Relaxed structures from a DFT study of the perfect 60° dislocation in GaP (F-43m)

They can include metastable forms and reference structures, such as a clean host or a free molecule. Learned potentials proposed many of the starting structures, and made any amorphous part.

A clean dipole's atoms and cell (144 Ga and 144 P atoms), relaxed in r2SCAN:
288
Lattice="18.2202 -18.9769 -0.8794 21.7806 18.9769 0.4988 0 0 7.7104" pbc="T T T"
P 23.852 -0.413 -0.225
P 22.122 -3.563 0.002
Ga 17.619 -2.766 -0.014
Ga 24.337 -2.756 0.006
P 20.069 -6.721 0.146
Ga 22.286 -5.932 0.126
P 15.47 -3.605 0.069
P 19.857 -16.209 0.192
Ga 15.508 -15.416 0.246
Ga 22.146 -15.412 0.191
P 22.302 -13.039 0.219
Ga 24.574 -12.278 0.236
Ga 17.869 -12.248 0.245
P 17.908 -9.887 0.246
P 24.624 -9.88 0.214
Ga 20.124 -9.087 0.204
P 26.881 -6.649 0.191
Ga 15.637 -5.952 0.203
P 29.167 -3.293 0.176
P 15.654 -13.057 0.303
Ga 26.878 -9.074 0.253
Ga 29.133 -5.757 0.255
P 10.661 -0.657 0.266
Ga 13.528 -9.118 0.36
P 13.471 -6.79 0.361
Ga 11.185 -2.927 0.387
P 11.331 -9.894 0.482
Ga 31.622 -2.632 0.47
Ga 9.108 -6.13 0.589
P 38.894 -0.419 0.636
P 6.885 -6.784 0.694
P 9.096 -3.843 0.708
P 32.249 -0.31 0.705
Ga 34.562 0.427 0.666
Ga 4.983 -2.749 0.844
P 35.065 2.761 0.805
Ga 33.123 6.771 0.923
P 5.521 -0.43 1.037
Ga 7.87 0.298 1.046
Ga 1.176 0.423 1.011
Ga 30.908 3.814 0.964
P 30.898 6.109 1.022
P 8.491 2.631 1.108
P 28.75 3.007 1.118
Ga 28.669 9.881 1.124
Ga 10.912 3.318 1.232
P 10.882 5.775 1.212
Ga 26.499 6.808 1.197
P 13.134 9.085 1.233
P 26.463 9.132 1.216
P 24.338 5.951 1.307
Ga 13.126 6.659 1.282
P 19.875 9.08 1.331
Ga 15.389 9.877 1.304
Ga 22.091 9.886 1.307
P 22.147 12.248 1.336
P 15.452 12.271 1.31
Ga 24.363 13.066 1.297
P 15.623 2.729 1.411
Ga 17.837 3.544 1.439
Ga 24.463 3.602 1.365
P 17.695 5.916 1.359
Ga 19.912 6.713 1.356
Ga 17.723 13.036 1.352
P 17.918 15.405 1.413
P 24.534 15.422 1.376
Ga 20.205 16.215 1.42
P 13.864 -0.511 1.497
P 22.315 2.753 1.452
Ga 16.012 0.37 1.593
P 20.528 -0.421 1.678
P 27.162 -0.337 1.702
Ga 22.695 0.406 1.662
P 18.759 -3.571 1.935
Ga 20.946 -2.769 1.9
P 25.575 -3.511 1.977
Ga 14.348 -2.809 1.978
Ga 27.829 -2.654 2.031
Ga 29.073 0.873 1.964
Ga 18.791 -15.405 2.127
Ga 21.196 -12.245 2.147
P 21.245 -9.873 2.134
Ga 23.485 -9.089 2.132
P 16.747 -6.74 2.131
P 23.449 -6.706 2.069
Ga 18.937 -5.931 2.065
Ga 25.685 -5.896 2.094
P 16.544 -16.23 2.161
P 18.955 -13.041 2.166
Ga 14.601 -12.238 2.245
P 27.999 -9.916 2.199
Ga 16.811 -9.092 2.178
P 30.267 -6.614 2.212
P 14.616 -9.899 2.273
Ga 12.373 -6.029 2.305
P 12.257 -3.711 2.292
Ga 10.23 -9.157 2.432
Ga 32.556 -5.884 2.352
P 32.715 -3.496 2.404
P 10.203 -6.853 2.49
Ga 35.063 -2.751 2.466
Ga 5.845 -5.968 2.645
P 35.574 -0.415 2.582
Ga 37.863 0.404 2.572
P 5.932 -3.63 2.746
Ga 8.144 -2.971 2.676
Ga 31.364 0.694 2.675
Ga 34.104 3.645 2.752
P 34.178 5.973 2.83
P 2.208 -0.398 2.933
P 31.901 2.966 2.862
P 8.762 -0.704 2.998
Ga 4.501 0.412 2.962
P 5.013 2.751 2.996
Ga 7.366 3.474 3.03
Ga 29.806 6.838 2.972
P 29.775 9.146 3.029
Ga 27.651 3.764 3.066
P 7.467 5.873 3.05
P 27.61 6.074 3.108
Ga 9.752 6.627 3.12
Ga 12.009 9.925 3.141
P 12.173 2.611 3.197
P 14.304 5.888 3.232
Ga 23.23 6.739 3.239
P 16.52 9.081 3.24
P 23.186 9.093 3.227
Ga 25.38 9.913 3.16
P 25.414 12.253 3.209
Ga 12.619 0.24 3.315
P 25.573 2.806 3.298
Ga 14.408 3.496 3.299
P 21.039 5.923 3.288
Ga 16.542 6.697 3.274
Ga 18.76 9.869 3.258
P 18.825 12.24 3.277
Ga 21.066 13.043 3.273
P 21.261 15.406 3.338
Ga 23.509 16.24 3.319
P 19.002 2.75 3.39
Ga 21.188 3.562 3.365
P 17.194 -0.425 3.568
P 23.851 -0.413 3.63
Ga 19.368 0.395 3.567
Ga 25.982 0.481 3.584
Ga 17.619 -2.766 3.841
P 15.47 -3.605 3.924
P 22.122 -3.563 3.857
Ga 24.337 -2.756 3.861
P 19.857 -16.209 4.047
Ga 22.146 -15.412 4.047
P 20.069 -6.721 4.001
P 26.881 -6.649 4.046
Ga 22.286 -5.932 3.981
P 29.167 -3.293 4.031
Ga 15.508 -15.416 4.101
P 22.302 -13.039 4.074
Ga 24.574 -12.278 4.091
Ga 17.869 -12.248 4.101
P 17.908 -9.887 4.101
P 24.624 -9.88 4.069
Ga 20.124 -9.087 4.059
Ga 26.878 -9.074 4.109
Ga 15.637 -5.952 4.058
Ga 29.133 -5.757 4.11
P 10.661 -0.657 4.121
P 15.654 -13.057 4.159
Ga 13.528 -9.118 4.215
P 13.471 -6.79 4.217
Ga 11.185 -2.927 4.242
P 11.331 -9.894 4.337
Ga 31.623 -2.633 4.325
Ga 9.108 -6.13 4.444
P 6.885 -6.784 4.549
P 38.894 -0.419 4.491
Ga 34.563 0.427 4.521
P 9.096 -3.843 4.564
P 32.25 -0.311 4.56
Ga 4.983 -2.749 4.699
P 35.065 2.761 4.66
Ga 30.908 3.814 4.819
Ga 33.123 6.771 4.778
P 5.521 -0.43 4.892
Ga 7.87 0.298 4.901
Ga 1.176 0.423 4.866
P 30.898 6.109 4.877
P 8.491 2.631 4.963
P 28.75 3.007 4.973
Ga 28.669 9.881 4.979
Ga 10.912 3.318 5.087
P 10.882 5.775 5.067
Ga 13.126 6.659 5.138
Ga 26.499 6.808 5.052
P 13.134 9.085 5.089
P 26.463 9.132 5.071
Ga 24.464 3.601 5.22
P 17.695 5.916 5.215
P 24.338 5.951 5.162
Ga 19.912 6.713 5.211
P 19.875 9.08 5.186
Ga 15.389 9.877 5.159
Ga 22.091 9.886 5.162
P 22.147 12.247 5.191
P 15.452 12.271 5.165
Ga 17.723 13.036 5.207
Ga 24.363 13.066 5.153
P 24.534 15.422 5.231
P 15.623 2.729 5.266
P 22.315 2.753 5.307
Ga 17.837 3.544 5.294
P 17.918 15.405 5.268
Ga 20.205 16.215 5.276
P 13.864 -0.511 5.352
Ga 16.012 0.37 5.449
P 20.528 -0.421 5.533
Ga 22.695 0.406 5.517
P 27.162 -0.337 5.557
P 18.759 -3.571 5.791
P 25.575 -3.511 5.832
Ga 14.348 -2.809 5.833
Ga 20.946 -2.769 5.756
Ga 29.073 0.872 5.816
P 23.449 -6.707 5.924
Ga 18.937 -5.931 5.92
Ga 25.685 -5.896 5.95
Ga 27.829 -2.654 5.886
P 16.544 -16.23 6.016
Ga 18.791 -15.405 5.983
P 18.955 -13.041 6.021
Ga 21.196 -12.245 6.002
P 21.245 -9.873 5.989
Ga 16.811 -9.092 6.034
Ga 23.485 -9.089 5.987
P 16.747 -6.74 5.986
Ga 14.601 -12.238 6.1
P 14.616 -9.899 6.128
P 27.999 -9.916 6.054
P 30.267 -6.614 6.067
P 12.257 -3.711 6.148
Ga 12.373 -6.029 6.161
Ga 32.556 -5.884 6.207
Ga 10.23 -9.157 6.287
P 10.203 -6.853 6.345
P 32.714 -3.496 6.259
Ga 35.063 -2.751 6.321
P 35.574 -0.415 6.438
Ga 37.863 0.404 6.428
Ga 5.845 -5.968 6.5
Ga 8.144 -2.971 6.531
Ga 31.364 0.694 6.529
P 5.932 -3.63 6.601
Ga 34.104 3.645 6.607
P 31.901 2.966 6.717
P 34.178 5.973 6.685
P 2.208 -0.398 6.788
Ga 4.501 0.412 6.818
Ga 29.806 6.838 6.828
P 8.762 -0.704 6.853
P 5.013 2.751 6.851
Ga 7.366 3.474 6.885
Ga 27.651 3.764 6.922
P 7.467 5.873 6.905
P 29.775 9.146 6.885
P 27.61 6.074 6.963
Ga 9.752 6.627 6.975
Ga 12.009 9.925 6.996
Ga 25.38 9.913 7.015
P 12.173 2.611 7.052
P 14.304 5.888 7.087
P 21.039 5.923 7.143
Ga 16.542 6.697 7.129
Ga 23.23 6.739 7.094
P 16.52 9.081 7.095
P 23.186 9.093 7.082
Ga 18.76 9.869 7.114
P 18.825 12.24 7.132
P 25.414 12.253 7.064
Ga 21.066 13.043 7.129
Ga 12.619 0.24 7.17
P 19.002 2.75 7.245
P 25.573 2.806 7.153
Ga 14.408 3.496 7.154
Ga 21.188 3.562 7.22
P 21.261 15.406 7.193
Ga 23.51 16.24 7.174
P 17.194 -0.425 7.423
Ga 19.368 0.395 7.422
Ga 25.982 0.481 7.439

A clean dipole's atoms and cell (144 Ga and 144 P atoms), relaxed in r2SCAN:
288
Lattice="16.6979 -18.8864 -1.9301 23.3687 18.8864 1.9366 0 0 7.7104" pbc="T T T"
P 13.913 -14.557 -0.003
P 20.59 -14.557 -0.001
Ga 16.139 -13.77 -0.002
Ga 22.816 -13.77 0
P 16.138 -11.409 -0.001
P 22.816 -11.409 0
Ga 11.686 -10.622 -0.002
Ga 18.364 -10.622 -0.001
Ga 25.042 -10.623 0.001
P 11.686 -8.262 -0.001
P 18.364 -8.262 0
P 25.041 -8.262 0.001
Ga 7.234 -7.475 -0.001
Ga 13.912 -7.475 0
Ga 20.589 -7.475 0
Ga 27.267 -7.475 0.002
P 7.234 -5.114 0
P 13.911 -5.114 0.001
P 20.589 -5.114 0.001
P 27.267 -5.114 0.002
Ga 9.46 -4.327 0
Ga 16.137 -4.327 0.001
Ga 22.815 -4.327 0.002
Ga 29.493 -4.327 0.003
P 2.781 -1.966 0
P 9.459 -1.966 0.001
P 16.137 -1.966 0.002
P 22.814 -1.966 0.002
P 29.492 -1.966 0.003
P 36.17 -1.966 0.005
Ga 5.008 -1.179 0.001
Ga 11.685 -1.179 0.002
Ga 18.363 -1.179 0.002
Ga 25.04 -1.179 0.003
Ga 31.718 -1.179 0.004
Ga 38.396 -1.179 0.006
Ga 17.252 -16.917 1.925
P 17.252 -14.557 1.926
Ga 12.8 -13.77 1.925
Ga 19.477 -13.77 1.926
P 12.799 -11.409 1.926
P 19.477 -11.409 1.927
Ga 15.025 -10.622 1.926
Ga 21.703 -10.623 1.927
P 8.347 -8.262 1.926
P 15.025 -8.262 1.927
P 21.702 -8.262 1.928
P 28.38 -8.262 1.929
Ga 10.573 -7.475 1.927
Ga 17.251 -7.475 1.928
Ga 23.928 -7.475 1.929
Ga 30.606 -7.475 1.93
P 10.573 -5.114 1.928
P 17.25 -5.114 1.929
P 23.928 -5.114 1.929
P 30.606 -5.114 1.93
Ga 6.121 -4.327 1.928
Ga 12.799 -4.327 1.929
Ga 19.476 -4.327 1.929
Ga 26.154 -4.327 1.93
Ga 32.832 -4.327 1.931
P 6.12 -1.966 1.928
P 12.798 -1.966 1.929
P 19.476 -1.966 1.93
P 26.153 -1.966 1.93
P 32.831 -1.966 1.932
Ga 1.668 -1.179 1.928
Ga 8.346 -1.179 1.929
Ga 15.024 -1.179 1.93
Ga 21.701 -1.179 1.93
Ga 28.379 -1.179 1.931
Ga 35.057 -1.179 1.932
P 1.668 1.182 1.927
P 8.345 1.181 1.927
P 15.023 1.182 1.93
P 21.701 1.181 1.931
P 28.379 1.182 1.932
P 35.056 1.182 1.933
Ga 3.893 1.969 1.928
Ga 10.571 1.968 1.93
Ga 17.249 1.968 1.93
Ga 23.927 1.968 1.931
Ga 30.605 1.968 1.932
Ga 37.282 1.969 1.933
P 10.57 4.329 1.931
P 17.248 4.329 1.931
P 23.926 4.329 1.932
P 30.604 4.329 1.933
Ga 12.796 5.115 1.931
Ga 19.474 5.116 1.931
Ga 26.152 5.116 1.932
Ga 32.83 5.116 1.934
P 12.796 7.476 1.931
P 19.474 7.477 1.932
P 26.152 7.477 1.933
P 32.829 7.477 1.934
Ga 15.022 8.263 1.931
Ga 21.7 8.264 1.933
Ga 28.378 8.264 1.934
P 15.021 10.624 1.932
P 21.699 10.625 1.933
P 28.377 10.625 1.935
Ga 17.247 11.411 1.933
Ga 23.925 11.412 1.934
P 17.247 13.772 1.933
P 23.925 13.773 1.935
Ga 19.473 14.559 1.934
Ga 26.151 14.56 1.936
P 13.913 -14.557 3.853
P 20.59 -14.557 3.854
Ga 16.139 -13.77 3.853
Ga 22.816 -13.771 3.854
P 16.138 -11.409 3.854
P 22.816 -11.41 3.855
Ga 11.686 -10.622 3.854
Ga 18.364 -10.622 3.855
Ga 25.042 -10.623 3.856
P 11.686 -8.262 3.854
P 18.364 -8.262 3.855
P 25.041 -8.262 3.856
Ga 7.234 -7.475 3.854
Ga 13.912 -7.475 3.855
Ga 20.589 -7.475 3.856
Ga 27.267 -7.475 3.857
P 7.234 -5.114 3.855
P 13.911 -5.114 3.856
P 20.589 -5.114 3.857
P 27.267 -5.114 3.857
Ga 9.46 -4.327 3.855
Ga 16.137 -4.327 3.856
Ga 22.815 -4.327 3.857
Ga 29.493 -4.327 3.858
P 2.781 -1.966 3.855
P 9.459 -1.966 3.856
P 16.137 -1.966 3.857
P 22.814 -1.966 3.858
P 29.492 -1.966 3.859
P 36.17 -1.966 3.86
Ga 5.007 -1.179 3.856
Ga 11.685 -1.18 3.857
Ga 18.363 -1.179 3.857
Ga 25.04 -1.179 3.858
Ga 31.718 -1.179 3.859
Ga 38.396 -1.179 3.861
P 5.007 1.182 3.856
P 11.684 1.181 3.857
P 18.362 1.181 3.858
P 25.04 1.181 3.859
P 31.718 1.182 3.86
P 38.395 1.182 3.861
Ga 7.233 1.968 3.855
Ga 13.91 1.968 3.857
Ga 20.588 1.968 3.858
Ga 27.266 1.968 3.859
Ga 33.943 1.968 3.86
P 7.231 4.329 3.857
P 13.909 4.329 3.858
P 20.587 4.329 3.859
P 27.265 4.329 3.86
P 33.943 4.329 3.861
Ga 9.457 5.116 3.858
Ga 16.135 5.116 3.858
Ga 22.813 5.116 3.859
Ga 29.491 5.116 3.861
P 9.457 7.477 3.858
P 16.135 7.477 3.859
P 22.813 7.477 3.86
P 29.491 7.477 3.861
Ga 11.683 8.263 3.859
Ga 18.361 8.264 3.86
Ga 25.039 8.264 3.861
Ga 31.716 8.264 3.862
P 18.36 10.625 3.86
P 25.038 10.625 3.862
Ga 20.586 11.412 3.861
Ga 27.264 11.412 3.862
P 20.586 13.773 3.862
P 27.264 13.773 3.863
Ga 22.812 14.56 3.863
P 22.811 16.92 3.863
Ga 17.253 -16.917 5.78
P 17.252 -14.557 5.781
Ga 12.8 -13.77 5.78
Ga 19.478 -13.77 5.782
P 12.799 -11.409 5.781
P 19.477 -11.409 5.782
Ga 15.025 -10.622 5.782
Ga 21.703 -10.623 5.782
P 8.347 -8.262 5.782
P 15.025 -8.261 5.783
P 21.702 -8.262 5.783
P 28.38 -8.262 5.784
Ga 10.573 -7.475 5.782
Ga 17.251 -7.475 5.783
Ga 23.928 -7.475 5.784
Ga 30.606 -7.475 5.785
P 10.572 -5.114 5.783
P 17.25 -5.114 5.784
P 23.928 -5.114 5.785
P 30.606 -5.114 5.785
Ga 6.121 -4.327 5.783
Ga 12.798 -4.327 5.784
Ga 19.476 -4.327 5.784
Ga 26.154 -4.327 5.785
Ga 32.832 -4.327 5.786
P 6.12 -1.966 5.783
P 12.798 -1.966 5.785
P 19.476 -1.966 5.785
P 26.153 -1.966 5.786
P 32.831 -1.966 5.787
Ga 1.668 -1.179 5.783
Ga 8.346 -1.179 5.784
Ga 15.024 -1.179 5.785
Ga 21.702 -1.179 5.785
Ga 28.379 -1.179 5.786
Ga 35.057 -1.179 5.787
P 1.667 1.182 5.782
P 8.345 1.182 5.783
P 15.023 1.181 5.785
P 21.701 1.181 5.786
P 28.379 1.182 5.787
P 35.056 1.182 5.788
Ga 3.893 1.969 5.783
Ga 10.572 1.968 5.785
Ga 17.249 1.968 5.785
Ga 23.927 1.968 5.786
Ga 30.605 1.968 5.787
Ga 37.282 1.969 5.788
P 10.57 4.329 5.785
P 17.248 4.329 5.786
P 23.926 4.329 5.787
P 30.604 4.329 5.788
Ga 12.796 5.116 5.786
Ga 19.474 5.116 5.787
Ga 26.152 5.116 5.788
Ga 32.83 5.116 5.789
P 12.796 7.477 5.786
P 19.474 7.477 5.787
P 26.152 7.477 5.788
P 32.829 7.477 5.79
Ga 15.022 8.264 5.787
Ga 21.7 8.264 5.788
Ga 28.378 8.264 5.789
P 15.021 10.625 5.787
P 21.699 10.625 5.789
P 28.377 10.625 5.79
Ga 17.247 11.412 5.788
Ga 23.925 11.412 5.789
P 17.247 13.772 5.789
P 23.925 13.773 5.79
Ga 19.473 14.559 5.789
Ga 26.151 14.56 5.791
P 5.006 1.182 7.711
P 11.684 1.181 7.713
P 18.362 1.181 7.713
P 25.04 1.181 7.714
P 31.718 1.182 7.715
P 38.395 1.182 7.716
Ga 7.232 1.969 7.71
Ga 13.91 1.968 7.713
Ga 20.588 1.968 7.713
Ga 27.266 1.968 7.714
Ga 33.943 1.969 7.716
P 7.231 4.33 7.712
P 13.909 4.329 7.713
P 20.587 4.329 7.714
P 27.265 4.329 7.715
P 33.943 4.329 7.716
Ga 9.457 5.116 7.713
Ga 16.135 5.116 7.714
Ga 22.813 5.116 7.715
Ga 29.491 5.116 7.716
P 9.457 7.477 7.713
P 16.135 7.477 7.714
P 22.813 7.477 7.715
P 29.491 7.477 7.717
Ga 11.683 8.264 7.714
Ga 18.361 8.264 7.715
Ga 25.039 8.264 7.716
Ga 31.716 8.264 7.717
P 18.36 10.625 7.716
P 25.038 10.625 7.717
Ga 20.586 11.412 7.716
Ga 27.264 11.412 7.718
P 20.586 13.773 7.717
P 27.264 13.773 7.719
Ga 22.812 14.56 7.718
P 22.811 16.92 7.718

A clean dipole's atoms and cell (144 Ga and 144 P atoms), relaxed in r2SCAN:
288
Lattice="18.3664 -18.907 -1.0095 21.8791 18.907 1.0095 0 0 7.7104" pbc="T T T"
P 2.946 -1.974 0.084
P 9.653 -1.974 0.084
P 16.361 -1.974 0.084
P 23.069 -1.974 0.084
P 29.776 -1.974 0.084
P 36.484 -1.974 0.084
Ga 5.148 -1.181 0.063
Ga 11.856 -1.181 0.063
Ga 18.563 -1.181 0.063
Ga 25.271 -1.18 0.063
Ga 31.979 -1.18 0.063
Ga 38.686 -1.181 0.063
P 7.684 -5.125 0.237
P 14.391 -5.125 0.237
P 21.099 -5.125 0.237
P 27.807 -5.125 0.237
Ga 9.886 -4.332 0.216
Ga 16.594 -4.332 0.216
Ga 23.301 -4.332 0.216
Ga 30.009 -4.332 0.216
P 12.422 -8.276 0.39
P 19.129 -8.276 0.39
P 25.837 -8.276 0.39
Ga 7.916 -7.483 0.369
Ga 14.624 -7.483 0.369
Ga 21.332 -7.483 0.369
Ga 28.039 -7.483 0.369
P 17.16 -11.427 0.543
P 23.867 -11.427 0.543
Ga 12.654 -10.634 0.522
Ga 19.362 -10.634 0.522
Ga 26.07 -10.634 0.522
P 15.19 -14.579 0.696
P 21.898 -14.579 0.696
Ga 17.392 -13.785 0.675
Ga 24.1 -13.785 0.675
P 16.148 13.782 1.246
P 22.855 13.782 1.246
Ga 18.35 14.575 1.226
Ga 25.058 14.575 1.226
P 14.178 10.631 1.399
P 20.886 10.631 1.399
P 27.593 10.631 1.399
Ga 16.38 11.424 1.379
Ga 23.088 11.424 1.379
Ga 14.411 8.273 1.532
Ga 21.118 8.273 1.532
Ga 27.826 8.273 1.532
P 12.209 7.48 1.552
P 18.916 7.48 1.552
P 25.624 7.48 1.552
P 32.331 7.48 1.552
P 10.239 4.328 1.705
P 16.946 4.328 1.705
P 23.654 4.328 1.705
P 30.362 4.329 1.706
Ga 12.441 5.122 1.685
Ga 19.149 5.122 1.685
Ga 25.856 5.122 1.685
Ga 32.564 5.122 1.685
Ga 3.764 1.971 1.838
Ga 10.472 1.971 1.838
Ga 17.179 1.971 1.838
Ga 23.887 1.971 1.838
Ga 30.594 1.971 1.838
Ga 37.302 1.971 1.838
P 1.562 1.177 1.859
P 8.269 1.177 1.858
P 14.977 1.177 1.859
P 21.684 1.177 1.858
P 28.392 1.177 1.859
P 35.1 1.177 1.859
P 6.3 -1.974 2.012
P 13.007 -1.974 2.011
P 19.715 -1.974 2.011
P 26.422 -1.974 2.011
P 33.13 -1.974 2.011
Ga 1.795 -1.181 1.991
Ga 8.502 -1.181 1.991
Ga 15.21 -1.181 1.991
Ga 21.917 -1.181 1.991
Ga 28.625 -1.18 1.991
Ga 35.332 -1.181 1.991
Ga 6.532 -4.332 2.144
Ga 13.24 -4.332 2.144
Ga 19.948 -4.332 2.144
Ga 26.655 -4.332 2.144
Ga 33.363 -4.332 2.144
P 11.038 -5.125 2.164
P 17.745 -5.125 2.165
P 24.453 -5.125 2.165
P 31.16 -5.125 2.164
P 9.068 -8.276 2.317
P 15.776 -8.276 2.317
P 22.483 -8.276 2.318
P 29.191 -8.276 2.318
Ga 11.27 -7.483 2.297
Ga 17.978 -7.483 2.297
Ga 24.685 -7.483 2.297
Ga 31.393 -7.483 2.297
Ga 16.008 -10.634 2.45
Ga 22.716 -10.634 2.45
P 13.806 -11.427 2.471
P 20.513 -11.427 2.471
P 18.544 -14.579 2.624
Ga 14.039 -13.785 2.603
Ga 20.746 -13.785 2.603
Ga 18.777 -16.936 2.756
P 21.471 16.933 3.021
P 19.502 13.782 3.174
P 26.209 13.782 3.174
Ga 21.704 14.575 3.153
P 17.532 10.631 3.327
P 24.239 10.631 3.327
Ga 19.734 11.424 3.306
Ga 26.442 11.424 3.306
P 8.855 7.48 3.48
P 15.562 7.48 3.48
P 22.27 7.48 3.48
P 28.977 7.48 3.48
Ga 11.057 8.273 3.459
Ga 17.765 8.273 3.459
Ga 24.472 8.273 3.459
Ga 31.18 8.273 3.459
P 6.885 4.328 3.633
P 13.593 4.328 3.633
P 20.3 4.328 3.633
P 27.008 4.329 3.633
P 33.715 4.328 3.633
Ga 9.087 5.122 3.612
Ga 15.795 5.122 3.612
Ga 22.503 5.122 3.612
Ga 29.21 5.122 3.612
P 4.915 1.177 3.786
P 11.623 1.177 3.786
P 18.331 1.177 3.786
P 25.038 1.177 3.786
P 31.746 1.177 3.786
P 38.453 1.177 3.786
Ga 7.118 1.97 3.765
Ga 13.825 1.971 3.765
Ga 20.533 1.971 3.765
Ga 27.241 1.971 3.765
Ga 33.948 1.971 3.765
P 2.946 -1.974 3.939
P 9.653 -1.974 3.939
P 16.361 -1.974 3.939
P 23.069 -1.974 3.939
P 29.776 -1.974 3.939
P 36.484 -1.974 3.939
Ga 5.148 -1.181 3.918
Ga 11.856 -1.181 3.918
Ga 18.563 -1.181 3.918
Ga 25.271 -1.18 3.918
Ga 31.979 -1.18 3.918
Ga 38.686 -1.181 3.918
P 7.684 -5.125 4.092
P 14.391 -5.125 4.092
P 21.099 -5.125 4.092
P 27.807 -5.125 4.092
Ga 9.886 -4.332 4.071
Ga 16.594 -4.332 4.071
Ga 23.301 -4.332 4.071
Ga 30.009 -4.332 4.071
P 12.422 -8.276 4.245
P 19.129 -8.276 4.245
P 25.837 -8.276 4.245
Ga 7.916 -7.483 4.224
Ga 14.624 -7.483 4.224
Ga 21.332 -7.483 4.224
Ga 28.039 -7.483 4.224
P 17.16 -11.427 4.398
P 23.867 -11.427 4.398
Ga 12.654 -10.634 4.377
Ga 19.362 -10.634 4.377
Ga 26.07 -10.634 4.377
Ga 17.392 -13.785 4.53
Ga 24.1 -13.785 4.53
P 15.19 -14.579 4.551
P 21.898 -14.579 4.551
P 16.148 13.782 5.102
P 22.855 13.782 5.102
Ga 18.35 14.575 5.081
Ga 25.058 14.575 5.081
Ga 16.38 11.424 5.234
Ga 23.088 11.424 5.234
P 14.178 10.631 5.255
P 20.886 10.631 5.255
P 27.593 10.631 5.255
P 12.209 7.48 5.408
P 18.916 7.48 5.408
P 25.624 7.48 5.408
P 32.331 7.48 5.408
Ga 14.411 8.273 5.387
Ga 21.118 8.273 5.387
Ga 27.826 8.273 5.387
Ga 12.441 5.122 5.54
Ga 19.149 5.122 5.54
Ga 25.856 5.122 5.54
Ga 32.564 5.122 5.54
P 10.239 4.328 5.561
P 16.946 4.328 5.561
P 23.654 4.328 5.561
P 30.362 4.329 5.561
P 1.562 1.177 5.714
P 8.269 1.177 5.714
P 14.977 1.177 5.714
P 21.684 1.177 5.714
P 28.392 1.177 5.714
P 35.1 1.177 5.714
Ga 3.764 1.971 5.693
Ga 10.472 1.971 5.693
Ga 17.179 1.971 5.693
Ga 23.887 1.971 5.693
Ga 30.594 1.971 5.693
Ga 37.302 1.971 5.693
Ga 1.795 -1.181 5.846
Ga 8.502 -1.181 5.846
Ga 15.21 -1.181 5.846
Ga 21.917 -1.181 5.846
Ga 28.625 -1.18 5.846
Ga 35.332 -1.181 5.846
P 6.3 -1.974 5.867
P 13.007 -1.974 5.867
P 19.715 -1.974 5.867
P 26.422 -1.974 5.867
P 33.13 -1.974 5.867
P 11.038 -5.125 6.02
P 17.745 -5.125 6.02
P 24.453 -5.125 6.02
P 31.16 -5.125 6.02
Ga 6.532 -4.332 5.999
Ga 13.24 -4.332 5.999
Ga 19.948 -4.332 5.999
Ga 26.655 -4.332 5.999
Ga 33.363 -4.332 5.999
P 9.068 -8.276 6.173
P 15.776 -8.276 6.173
P 22.483 -8.276 6.173
P 29.191 -8.276 6.173
Ga 11.27 -7.483 6.152
Ga 17.978 -7.483 6.152
Ga 24.685 -7.483 6.152
Ga 31.393 -7.483 6.152
P 13.806 -11.427 6.326
P 20.513 -11.427 6.326
Ga 16.008 -10.634 6.305
Ga 22.716 -10.634 6.305
P 18.544 -14.579 6.479
Ga 14.039 -13.785 6.458
Ga 20.746 -13.785 6.458
Ga 18.777 -16.936 6.611
P 21.471 16.933 6.876
P 19.502 13.782 7.029
P 26.209 13.782 7.029
Ga 21.704 14.575 7.009
P 17.532 10.631 7.182
P 24.239 10.631 7.182
Ga 19.734 11.424 7.162
Ga 26.442 11.424 7.162
P 8.855 7.48 7.335
P 15.562 7.48 7.335
P 22.27 7.48 7.335
P 28.977 7.48 7.335
Ga 11.057 8.273 7.315
Ga 17.765 8.273 7.315
Ga 24.472 8.273 7.315
Ga 31.18 8.273 7.314
P 6.885 4.328 7.488
P 13.593 4.328 7.488
P 20.3 4.328 7.488
P 27.008 4.329 7.488
P 33.715 4.328 7.488
Ga 9.088 5.122 7.468
Ga 15.795 5.122 7.468
Ga 22.503 5.122 7.468
Ga 29.21 5.122 7.468
P 4.915 1.177 7.641
P 11.623 1.177 7.641
P 18.331 1.177 7.641
P 25.038 1.177 7.641
P 31.746 1.177 7.641
P 38.453 1.177 7.641
Ga 7.118 1.971 7.621
Ga 13.825 1.971 7.621
Ga 20.533 1.971 7.621
Ga 27.241 1.971 7.621
Ga 33.948 1.971 7.621
